Relaxed structures: K5LiSe3

In K5LiSe3 at 2 GPa, every K atom was replaced by Na, Rb or Cs. Each began in the structure of K5LiSe3, and the atoms and the lattice relaxed at 2 GPa within its symmetry.

K5LiSe3 (P-62m), at 2 GPa, relaxed in PBE (VASP):
{"group": "P-62m", "cell": {"a": 8.534, "c": 4.563}, "sites": [["K", "2c", "1/3", "2/3", 0], ["K", "3g", 0, 0.7134, 0.5], ["Li", "1a", 0, 0, 0], ["Se", "3f", 0, 0.2884, 0]]}

Na5LiSe3 (P-62m), at 2 GPa, relaxed in PBE (VASP):
{"group": "P-62m", "cell": {"a": 7.785, "c": 4.117}, "sites": [["Li", "1a", 0, 0, 0], ["Na", "2c", "1/3", "2/3", 0], ["Na", "3g", 0, 0.7108, 0.5], ["Se", "3f", 0, 0.3066, 0]]}

Rb5LiSe3 (P-62m), at 2 GPa, relaxed in PBE (VASP):
{"group": "P-62m", "cell": {"a": 8.835, "c": 4.747}, "sites": [["Li", "1a", 0, 0, 0], ["Rb", "2c", "1/3", "2/3", 0], ["Rb", "3g", 0, 0.711, 0.5], ["Se", "3f", 0, 0.2813, 0]]}

Cs5LiSe3 (P-62m), at 2 GPa, relaxed in PBE (VASP):
{"group": "P-62m", "cell": {"a": 9.146, "c": 4.907}, "sites": [["Cs", "2c", "1/3", "2/3", 0], ["Cs", "3g", 0, 0.7046, 0.5], ["Li", "1a", 0, 0, 0], ["Se", "3f", 0, 0.2735, 0]]}
